Relaxed structures: Fmmm Cs2P3(001) on Pm-3m RbAu(110)

3 cells of Cs2P3(001) on 6 of RbAu(110), with [110] along [1-11]; the film is strained by +3.5% and −4.7% in the plane and +1.2% along its normal. The learned potential PET-MAD placed the film on the substrate, for up to three pairs of terminations. DFT then relaxed up to 6 Å on each side of the interface, with the rest of the substrate held and the rest of the film rigid, and the same atoms of each slab alone.

The interface (48 Au, 36 Cs, 54 P and 48 Rb atoms), relaxed in r2SCAN+rVV10:
186
Lattice="4.0465 5.7226 0 -16.186 11.4453 0 0 0 60.48" pbc="T T F"
Rb -4.05 2.87 7.834
Rb -0.003 2.87 7.834
Rb -12.143 8.593 7.834
Rb -8.096 8.593 7.834
Rb -4.05 8.593 7.834
Rb -12.143 14.315 7.834
Au -6.077 5.735 8.016
Au -2.031 5.735 8.016
Au 2.016 5.735 8.016
Au -14.17 11.458 8.016
Au -10.124 11.458 8.016
Au -6.077 11.458 8.016
Au -2.025 2.867 10.687
Au 2.021 2.867 10.687
Au -10.118 8.589 10.687
Au -6.072 8.589 10.687
Au -2.025 8.589 10.687
Au -10.118 14.312 10.687
Rb -0.003 0.004 10.767
Rb -8.096 5.726 10.767
Rb -4.05 5.726 10.767
Rb -0.003 5.726 10.767
Rb -12.143 11.449 10.767
Rb -8.096 11.449 10.767
Rb -4.047 2.861 13.572
Rb 0 2.861 13.572
Au -6.07 5.723 13.572
Au -2.023 5.723 13.572
Au 2.023 5.723 13.572
Rb -12.14 8.584 13.572
Rb -8.093 8.584 13.572
Rb -4.047 8.584 13.572
Au -14.163 11.445 13.572
Au -10.116 11.445 13.572
Au -6.07 11.445 13.572
Rb -12.139 14.307 13.572
Rb 0 0 16.433
Au -2.023 2.861 16.433
Au 2.023 2.861 16.433
Rb -8.093 5.723 16.433
Rb -4.046 5.723 16.433
Rb 0 5.723 16.433
Au -10.116 8.584 16.433
Au -6.07 8.584 16.433
Au -2.023 8.584 16.433
Rb -12.139 11.445 16.433
Rb -8.093 11.445 16.433
Au -10.116 14.307 16.433
Rb -4.047 2.861 19.294
Rb 0 2.861 19.294
Au -6.07 5.723 19.294
Au -2.023 5.723 19.294
Au 2.023 5.723 19.294
Rb -12.14 8.584 19.294
Rb -8.093 8.584 19.294
Rb -4.047 8.584 19.294
Au -14.163 11.445 19.294
Au -10.116 11.445 19.294
Au -6.07 11.445 19.294
Rb -12.139 14.307 19.294
Rb 0 0 22.156
Au -2.023 2.861 22.156
Au 2.023 2.861 22.156
Rb -8.093 5.723 22.156
Rb -4.046 5.723 22.156
Rb 0 5.723 22.156
Au -10.116 8.584 22.156
Au -6.07 8.584 22.156
Au -2.023 8.584 22.156
Rb -12.139 11.445 22.156
Rb -8.093 11.445 22.156
Au -10.116 14.307 22.156
Rb 0.102 3.086 24.896
Rb -4.083 8.542 24.94
Rb -8.059 8.646 24.939
Rb -4.004 2.919 24.968
Rb -8.174 14.298 24.953
Au -6.24 5.724 25.13
Au -10.158 11.419 25.113
Au -5.94 11.508 25.125
Rb -12.384 14.101 25.113
Au -2.005 5.787 25.229
Au 2.515 5.83 25.184
Au -14.711 11.332 25.299
Au -1.496 3.28 27.707
Au -2.301 8.304 27.73
Au -6.092 8.444 27.676
Au -9.885 8.691 27.712
Rb 0.356 6.306 27.77
Rb -12.348 11.01 27.807
Rb -7.995 11.687 27.831
Au -10.421 14.01 27.775
Rb -4.268 5.445 27.877
Au 1.43 3.031 28.007
Rb -4.111 11.281 28.303
Rb 3.961 5.66 28.556
Cs -1.679 5.272 30.63
Cs -7.71 9.2 30.621
Cs -12.636 13.396 30.614
P 0.105 8.311 31.747
P -5.386 11.998 31.743
P -14.736 10.45 31.754
P -7.589 6.587 32.811
P -1.744 8.034 32.823
P -12.545 15.967 32.831
P -2.11 2.752 32.877
P -12.904 10.661 32.858
P -7.219 11.88 32.858
Cs -4.38 5.387 33.857
Cs -9.819 9.178 33.933
Cs -4.954 9.296 33.932
Cs -10.296 13.277 33.865
Cs 1.054 1.697 34.033
Cs 0.462 5.564 34.028
P -2.157 2.994 35.009
P -7.562 6.694 34.957
P -1.765 8.065 34.972
P -12.932 10.602 35.009
P -7.17 11.777 35.007
P -12.54 15.693 34.962
P 0.06 8.357 36.08
P -5.335 12.172 36.08
P -10.731 15.987 36.08
Cs -1.966 5.503 37.665
Cs -7.361 9.318 37.665
Cs -12.756 13.133 37.665
Cs 2.76 6.452 37.754
Cs -2.636 10.268 37.754
Cs -8.031 14.083 37.754
P 0.736 3.599 39.338
P -4.659 7.414 39.338
P -10.054 11.229 39.338
P -1.092 3.278 40.425
P 2.564 3.915 40.424
P -6.488 7.093 40.425
P -2.831 7.73 40.424
P -11.883 10.908 40.425
P -8.226 11.545 40.424
Cs -4.263 4.608 41.492
Cs 0.339 6.392 41.499
Cs -9.659 8.423 41.492
Cs -5.056 10.207 41.499
Cs -15.054 12.238 41.492
Cs -10.451 14.022 41.499
P -1.094 3.276 42.569
P 2.559 3.912 42.568
P -6.489 7.091 42.569
P -2.837 7.727 42.568
P -11.884 10.906 42.569
P -8.232 11.542 42.568
P 0.734 3.588 43.654
P -4.661 7.403 43.654
P -10.056 11.218 43.654
Cs 2.755 6.457 45.239
Cs -2.64 10.272 45.239
Cs -8.035 14.087 45.239
Cs -1.961 5.499 45.328
Cs -7.357 9.314 45.328
Cs -12.752 13.129 45.328
P 0.062 8.368 46.913
P -5.333 12.183 46.913
P -10.729 15.998 46.913
P -2.162 2.966 48.006
P -7.557 6.781 48.006
P -1.76 8.032 48.005
P -12.953 10.596 48.006
P -7.155 11.847 48.005
P -12.551 15.662 48.005
Cs 0.487 5.552 49.041
Cs -4.909 9.367 49.041
Cs -10.304 13.182 49.041
Cs 0.985 1.629 49.055
Cs -4.411 5.444 49.055
Cs -9.806 9.26 49.055
P -2.173 2.939 50.15
P -7.568 6.754 50.15
P -1.757 8.054 50.146
P -12.963 10.569 50.15
P -7.152 11.869 50.146
P -12.548 15.684 50.146
P 0.058 8.354 51.233
P -5.337 12.169 51.233
P -10.733 15.984 51.233
Cs -1.964 5.51 52.572
Cs -7.359 9.325 52.572
Cs -12.755 13.14 52.572

The strained slab of Fmmm Cs2P3(001) alone (36 Cs and 54 P atoms), relaxed in r2SCAN+rVV10:
90
Lattice="4.0465 5.7226 0 -16.186 11.4453 0 0 0 35.84" pbc="T T F"
Cs -1.987 5.519 6.958
Cs -7.366 9.324 6.958
Cs -12.765 13.146 6.957
P 0.049 8.367 8.16
P -5.345 12.184 8.16
P -10.741 16.002 8.159
P -2.162 2.917 9.258
P -7.554 6.72 9.259
P -1.791 8.122 9.258
P -12.951 10.543 9.258
P -7.183 11.924 9.257
P -12.579 15.747 9.257
Cs 0.972 1.617 10.372
Cs -4.423 5.431 10.377
Cs 0.476 5.591 10.371
Cs -9.819 9.246 10.368
Cs -4.92 9.406 10.38
Cs -10.315 13.223 10.373
P -2.172 2.998 11.409
P -7.569 6.823 11.409
P -1.775 8.011 11.408
P -12.963 10.635 11.408
P -7.172 11.836 11.407
P -12.566 15.647 11.407
P 0.048 8.375 12.499
P -5.347 12.19 12.499
P -10.743 16.005 12.499
Cs -1.978 5.521 14.083
Cs -7.373 9.336 14.083
Cs -12.768 13.151 14.083
Cs 2.748 6.47 14.172
Cs -2.648 10.285 14.172
Cs -8.043 14.1 14.172
P 0.724 3.617 15.757
P -4.671 7.432 15.757
P -10.066 11.247 15.757
P -1.104 3.296 16.843
P 2.553 3.933 16.842
P -6.499 7.111 16.843
P -2.843 7.748 16.842
P -11.895 10.926 16.843
P -8.238 11.563 16.842
Cs -4.275 4.626 17.911
Cs 0.327 6.41 17.917
Cs -9.671 8.441 17.911
Cs -5.068 10.225 17.917
Cs -15.066 12.256 17.911
Cs -10.463 14.04 17.917
P -1.106 3.294 18.987
P 2.547 3.93 18.986
P -6.501 7.109 18.987
P -2.848 7.745 18.986
P -11.896 10.924 18.987
P -8.244 11.56 18.986
P 0.722 3.606 20.073
P -4.673 7.421 20.073
P -10.068 11.236 20.073
Cs -1.973 5.516 21.746
Cs 2.744 6.474 21.657
Cs -7.369 9.332 21.746
Cs -2.652 10.29 21.657
Cs -12.764 13.147 21.746
Cs -8.047 14.104 21.657
P 0.05 8.386 23.331
P -5.345 12.201 23.331
P -10.741 16.016 23.331
P -2.174 2.984 24.425
P -7.569 6.799 24.425
P -1.772 8.05 24.423
P -12.965 10.614 24.425
P -7.167 11.865 24.423
P -12.563 15.68 24.423
Cs 0.973 1.647 25.473
Cs -4.423 5.462 25.473
Cs 0.475 5.569 25.459
Cs -9.818 9.277 25.473
Cs -4.92 9.384 25.459
Cs -10.316 13.2 25.459
P -2.185 2.957 26.568
P -7.58 6.772 26.568
P -1.769 8.072 26.564
P -12.975 10.587 26.568
P -7.164 11.887 26.564
P -12.56 15.702 26.564
P 0.046 8.372 27.651
P -5.349 12.187 27.651
P -10.744 16.002 27.651
Cs -1.976 5.527 28.991
Cs -7.371 9.342 28.991
Cs -12.767 13.158 28.991
